Relaxed structures from a DFT study of CH3Br adsorbed on Si-terminated hexagonal MoSi2(10-11)

They can include metastable forms and reference structures, such as a clean host or a free molecule. Learned potentials proposed many of the starting structures, and made any amorphous part.

A slab (BrCH3Mo18Si42), relaxed in rev-vdW-DF2 with the first 27 atoms held:
65
Lattice="10.3614 0 0 -1.1248 10.3002 0 0 0 25" pbc="T T F"
Si 4.466 0.665 6
Si 9.451 2.389 6.018
Si 7.545 4.098 6
Si 2.169 5.822 6.018
Si 0.262 7.532 6
Si 5.248 9.255 6.018
Si 1.502 1.751 6.596
Si 4.58 5.184 6.596
Si 7.659 8.617 6.596
Si 7.383 1.099 7.139
Mo 5.476 2.832 7.148
Si 0.1 4.532 7.139
Mo 8.555 6.265 7.148
Si 3.179 7.965 7.139
Mo 1.273 9.699 7.148
Mo 9.818 0.487 7.717
Mo 2.536 3.92 7.717
Mo 5.614 7.354 7.717
Si 3.408 1.566 8.296
Mo 8.417 3.292 8.287
Si 6.487 4.999 8.296
Mo 1.134 6.726 8.287
Si -0.796 8.433 8.296
Mo 4.213 10.159 8.287
Si 0.491 2.657 8.839
Si 3.57 6.09 8.839
Si 6.649 9.524 8.839
Si 1.391 0.372 9.374
Si 6.366 2.104 9.432
Si 4.47 3.805 9.371
Si 9.444 5.539 9.429
Si 7.548 7.239 9.374
Si 2.161 8.972 9.431
Si 8.772 1.474 10.076
Si 1.487 4.914 10.082
Si 4.566 8.352 10.088
Mo 2.341 2.557 10.481
Mo 5.422 5.993 10.478
Mo 8.501 9.42 10.476
Si 4.278 0.841 10.59
Si 7.35 4.277 10.586
Si 0.072 7.704 10.589
Mo 6.709 0.196 11.197
Mo 9.781 3.625 11.168
Mo 2.501 7.059 11.183
Mo 5.257 3.058 11.606
Mo 8.338 6.484 11.615
Mo 1.055 9.921 11.615
Si 0.309 1.28 11.841
Si 3.393 4.713 11.828
Si 6.476 8.143 11.834
Si 7.66 2.422 12.233
Si 0.377 5.835 12.23
Si 3.454 9.279 12.239
Si 8.789 0.006 12.822
Si 3.22 1.739 12.823
Si 1.485 3.455 12.83
Si 6.3 5.162 12.824
Si 4.573 6.882 12.829
Si 9.392 8.598 12.822
H 5.556 2.082 14.859
Br 7.957 2.667 15.283
H 6.501 0.623 15.366
C 6.288 1.677 15.568
H 5.992 1.845 16.607

A slab (BrCH3Mo18Si42), relaxed in rev-vdW-DF2 with the first 27 atoms held:
65
Lattice="10.3614 0 0 -1.1248 10.3002 0 0 0 25" pbc="T T F"
Si 4.466 0.665 6
Si 9.451 2.389 6.018
Si 7.545 4.098 6
Si 2.169 5.822 6.018
Si 0.262 7.532 6
Si 5.248 9.255 6.018
Si 1.502 1.751 6.596
Si 4.58 5.184 6.596
Si 7.659 8.617 6.596
Si 7.383 1.099 7.139
Mo 5.476 2.832 7.148
Si 0.1 4.532 7.139
Mo 8.555 6.265 7.148
Si 3.179 7.965 7.139
Mo 1.273 9.699 7.148
Mo 9.818 0.487 7.717
Mo 2.536 3.92 7.717
Mo 5.614 7.354 7.717
Si 3.408 1.566 8.296
Mo 8.417 3.292 8.287
Si 6.487 4.999 8.296
Mo 1.134 6.726 8.287
Si -0.796 8.433 8.296
Mo 4.213 10.159 8.287
Si 0.491 2.657 8.839
Si 3.57 6.09 8.839
Si 6.649 9.524 8.839
Si 1.391 0.372 9.372
Si 6.364 2.104 9.43
Si 4.47 3.805 9.374
Si 9.443 5.539 9.431
Si 7.55 7.239 9.373
Si 2.163 8.972 9.431
Si 8.769 1.48 10.084
Si 1.486 4.917 10.085
Si 4.568 8.343 10.076
Mo 2.342 2.56 10.477
Mo 5.422 5.989 10.478
Mo 8.5 9.424 10.48
Si 4.273 0.842 10.591
Si 7.354 4.271 10.589
Si 0.072 7.708 10.588
Mo 6.703 0.189 11.175
Mo 9.782 3.627 11.181
Mo 2.502 7.061 11.187
Mo 5.258 3.052 11.616
Mo 8.338 6.488 11.616
Mo 1.056 9.924 11.607
Si 0.32 1.283 11.827
Si 3.394 4.71 11.833
Si 6.469 8.145 11.833
Si 7.658 2.404 12.231
Si 0.376 5.845 12.235
Si 3.455 9.274 12.239
Si 8.785 0.021 12.82
Si 3.217 1.733 12.823
Si 1.492 3.452 12.829
Si 6.31 5.168 12.823
Si 4.569 6.873 12.818
Si 9.393 8.601 12.828
H 5.825 8.483 15.23
Br 3.551 9.543 15.315
H 5.946 10.252 15.588
C 5.434 9.315 15.823
H 5.451 9.097 16.894

A slab (BrCH3Mo18Si42), relaxed in rev-vdW-DF2 with the first 27 atoms held:
65
Lattice="10.3614 0 0 -1.1248 10.3002 0 0 0 25" pbc="T T F"
Si 4.466 0.665 6
Si 9.451 2.389 6.018
Si 7.545 4.098 6
Si 2.169 5.822 6.018
Si 0.262 7.532 6
Si 5.248 9.255 6.018
Si 1.502 1.751 6.596
Si 4.58 5.184 6.596
Si 7.659 8.617 6.596
Si 7.383 1.099 7.139
Mo 5.476 2.832 7.148
Si 0.1 4.532 7.139
Mo 8.555 6.265 7.148
Si 3.179 7.965 7.139
Mo 1.273 9.699 7.148
Mo 9.818 0.487 7.717
Mo 2.536 3.92 7.717
Mo 5.614 7.354 7.717
Si 3.408 1.566 8.296
Mo 8.417 3.292 8.287
Si 6.487 4.999 8.296
Mo 1.134 6.726 8.287
Si -0.796 8.433 8.296
Mo 4.213 10.159 8.287
Si 0.491 2.657 8.839
Si 3.57 6.09 8.839
Si 6.649 9.524 8.839
Si 1.391 0.372 9.371
Si 6.365 2.106 9.429
Si 4.469 3.806 9.374
Si 9.444 5.538 9.431
Si 7.549 7.239 9.374
Si 2.163 8.97 9.432
Si 8.77 1.48 10.082
Si 1.487 4.919 10.088
Si 4.569 8.341 10.076
Mo 2.343 2.56 10.478
Mo 5.422 5.986 10.476
Mo 8.499 9.424 10.481
Si 4.271 0.844 10.586
Si 7.355 4.271 10.589
Si 0.074 7.708 10.59
Mo 6.702 0.191 11.168
Mo 9.783 3.626 11.183
Mo 2.506 7.062 11.197
Mo 5.26 3.05 11.615
Mo 8.338 6.487 11.615
Mo 1.054 9.924 11.606
Si 0.314 1.279 11.828
Si 3.398 4.71 11.834
Si 6.466 8.147 11.841
Si 7.66 2.401 12.23
Si 0.376 5.845 12.238
Si 3.457 9.288 12.233
Si 8.767 0.021 12.83
Si 3.221 1.728 12.824
Si 1.495 3.449 12.829
Si 6.313 5.164 12.821
Si 4.585 6.873 12.821
Si 9.378 8.606 12.823
H 1.363 8.879 14.853
Br 3.748 9.52 15.289
H 2.339 7.444 15.37
C 2.1 8.493 15.568
H 1.794 8.658 16.604

A slab (BrCH3Mo18Si42), relaxed in rev-vdW-DF2 with the first 27 atoms held:
65
Lattice="10.3614 0 0 -1.1248 10.3002 0 0 0 25" pbc="T T F"
Si 4.466 0.665 6
Si 9.451 2.389 6.018
Si 7.545 4.098 6
Si 2.169 5.822 6.018
Si 0.262 7.532 6
Si 5.248 9.255 6.018
Si 1.502 1.751 6.596
Si 4.58 5.184 6.596
Si 7.659 8.617 6.596
Si 7.383 1.099 7.139
Mo 5.476 2.832 7.148
Si 0.1 4.532 7.139
Mo 8.555 6.265 7.148
Si 3.179 7.965 7.139
Mo 1.273 9.699 7.148
Mo 9.818 0.487 7.717
Mo 2.536 3.92 7.717
Mo 5.614 7.354 7.717
Si 3.408 1.566 8.296
Mo 8.417 3.292 8.287
Si 6.487 4.999 8.296
Mo 1.134 6.726 8.287
Si -0.796 8.433 8.296
Mo 4.213 10.159 8.287
Si 0.491 2.657 8.839
Si 3.57 6.09 8.839
Si 6.649 9.524 8.839
Si 1.392 0.372 9.373
Si 6.366 2.106 9.431
Si 4.47 3.805 9.372
Si 9.443 5.537 9.43
Si 7.549 7.239 9.374
Si 2.161 8.972 9.431
Si 8.772 1.476 10.076
Si 1.486 4.914 10.083
Si 4.565 8.35 10.085
Mo 2.342 2.557 10.48
Mo 5.421 5.993 10.477
Mo 8.501 9.422 10.478
Si 4.276 0.841 10.588
Si 7.352 4.275 10.591
Si 0.072 7.705 10.589
Mo 6.706 0.194 11.187
Mo 9.782 3.622 11.175
Mo 2.499 7.06 11.181
Mo 5.26 3.057 11.607
Mo 8.337 6.485 11.616
Mo 1.055 9.921 11.616
Si 0.311 1.278 11.833
Si 3.399 4.716 11.826
Si 6.472 8.143 11.833
Si 7.659 2.406 12.24
Si 0.375 5.837 12.231
Si 3.455 9.278 12.235
Si 8.772 0.005 12.816
Si 3.235 1.734 12.827
Si 1.502 3.455 12.82
Si 6.296 5.166 12.823
Si 4.571 6.886 12.829
Si 9.389 8.601 12.823
H 9.987 1.5 15.288
Br 7.759 2.66 15.313
H -0.178 3.281 15.535
C 9.634 2.383 15.829
H 9.647 2.231 16.911
